Relaxed structures: Pa-3 PtAs2(100) on I-42d CuInTe2(001)

1 cell of PtAs2(100) on 1 of CuInTe2(001), with [001] along [100]; the film is strained by +3.5% and +3.5% in the plane and −1.5% along its normal. The learned potential PET-MAD placed the film on the substrate, for up to three pairs of terminations. DFT then relaxed up to 6 Å on each side of the interface, with the rest of the substrate held and the rest of the film rigid, and the same atoms of each slab alone.

The interface (32 As, 8 Cu, 8 In, 16 Pt and 16 Te atoms), relaxed in r2SCAN+rVV10:
80
Lattice="6.2088 0 0 0 6.2088 0 0 0 61.44" pbc="T T F"
Te 1.667 4.446 6.615
Cu 0.487 3.672 8.645
In 2.628 5.711 8.734
Te 1.563 1.746 10.051
Te 4.738 4.439 10.102
Cu 3.118 3.091 11.623
In 0.004 0.044 11.671
Te 4.444 1.552 13.198
Te 1.765 4.657 13.198
Cu 3.104 0 14.749
In 0 3.104 14.749
Te 1.552 1.34 16.3
Te 4.657 4.869 16.3
Cu 0 0 17.851
In 3.104 3.104 17.851
Te 4.869 1.552 19.401
Te 1.34 4.657 19.401
In 3.104 0 20.952
Cu 0 3.104 20.952
Te 1.552 1.765 22.503
Te 4.657 4.444 22.503
In 0 0 24.054
Cu 3.104 3.104 24.054
Te 4.444 1.552 25.605
Te 1.765 4.657 25.605
Cu 3.123 0.013 27.09
In 0.036 3.059 27.243
Te 1.549 1.171 28.673
Te 4.396 4.704 28.7
In 2.953 2.863 30.459
Cu 5.052 5.62 30.924
Te 5.489 1.848 31.183
As 2.091 3.36 33.031
As 5.159 4.847 33.087
Pt 5.99 2.553 33.718
Pt 2.891 5.607 33.803
As 0.513 0.159 34.261
As 3.607 1.8 34.272
As 0.553 3.264 35.967
As 3.708 4.891 36
Pt 2.939 2.537 36.601
Pt 6.064 5.636 36.61
As 2.218 0.167 37.268
As 5.321 1.795 37.278
As 2.24 3.253 38.905
As 5.333 4.906 38.9
Pt 6.061 2.521 39.57
Pt 2.955 5.625 39.571
As 0.58 0.133 40.237
As 3.673 1.786 40.239
As 0.579 3.24 41.854
As 3.675 4.889 41.855
Pt 2.957 2.518 42.523
Pt 6.062 5.625 42.521
As 2.244 0.146 43.19
As 5.333 1.804 43.193
As 2.24 3.253 44.809
As 5.333 4.906 44.805
Pt 6.061 2.521 45.475
Pt 2.955 5.625 45.476
As 0.58 0.133 46.142
As 3.673 1.786 46.144
As 0.579 3.24 47.759
As 3.675 4.889 47.759
Pt 2.957 2.518 48.428
Pt 6.062 5.625 48.426
As 2.244 0.146 49.095
As 5.333 1.804 49.098
As 2.212 3.27 50.72
As 5.319 4.881 50.717
Pt 6.063 2.539 51.381
Pt 2.963 5.615 51.379
As 0.592 0.167 51.956
As 3.693 1.774 51.958
As 0.53 3.281 53.782
As 3.637 4.875 53.78
Pt 2.902 2.451 54.159
Pt 6.011 5.704 54.159
As 2.049 0.242 54.85
As 5.151 1.705 54.852

The strained slab of Pa-3 PtAs2(100) alone (32 As and 16 Pt atoms), relaxed in r2SCAN+rVV10:
48
Lattice="6.2088 0 0 0 6.2088 0 0 0 35.84" pbc="T T F"
As 1.806 3.372 7.063
As 4.91 4.785 7.061
Pt 5.782 2.577 7.797
Pt 2.677 5.581 7.797
As 0.308 0.159 8.147
As 3.413 1.79 8.148
As 0.557 3.28 9.902
As 3.662 4.876 9.9
Pt 2.901 2.507 10.529
Pt 6.003 5.65 10.527
As 2.176 0.158 11.186
As 5.281 1.79 11.188
As 2.199 3.253 12.827
As 5.291 4.907 12.823
Pt 6.019 2.521 13.493
Pt 2.914 5.626 13.494
As 0.538 0.134 14.16
As 3.631 1.787 14.162
As 0.537 3.241 15.776
As 3.633 4.889 15.777
Pt 2.915 2.519 16.446
Pt 6.02 5.626 16.444
As 2.202 0.147 17.113
As 5.291 1.804 17.116
As 2.199 3.253 18.732
As 5.291 4.907 18.728
Pt 6.019 2.521 19.398
Pt 2.914 5.626 19.399
As 0.538 0.134 20.065
As 3.631 1.787 20.067
As 0.537 3.241 21.681
As 3.633 4.889 21.682
Pt 6.02 5.626 22.349
Pt 2.915 2.519 22.351
As 2.202 0.147 23.018
As 5.291 1.804 23.02
As 2.17 3.271 24.643
As 5.277 4.882 24.639
Pt 6.022 2.539 25.304
Pt 2.921 5.615 25.302
As 0.55 0.168 25.879
As 3.651 1.775 25.881
As 0.488 3.281 27.704
As 3.595 4.875 27.703
Pt 2.86 2.451 28.082
Pt 5.969 5.705 28.082
As 2.007 0.243 28.773
As 5.109 1.705 28.775
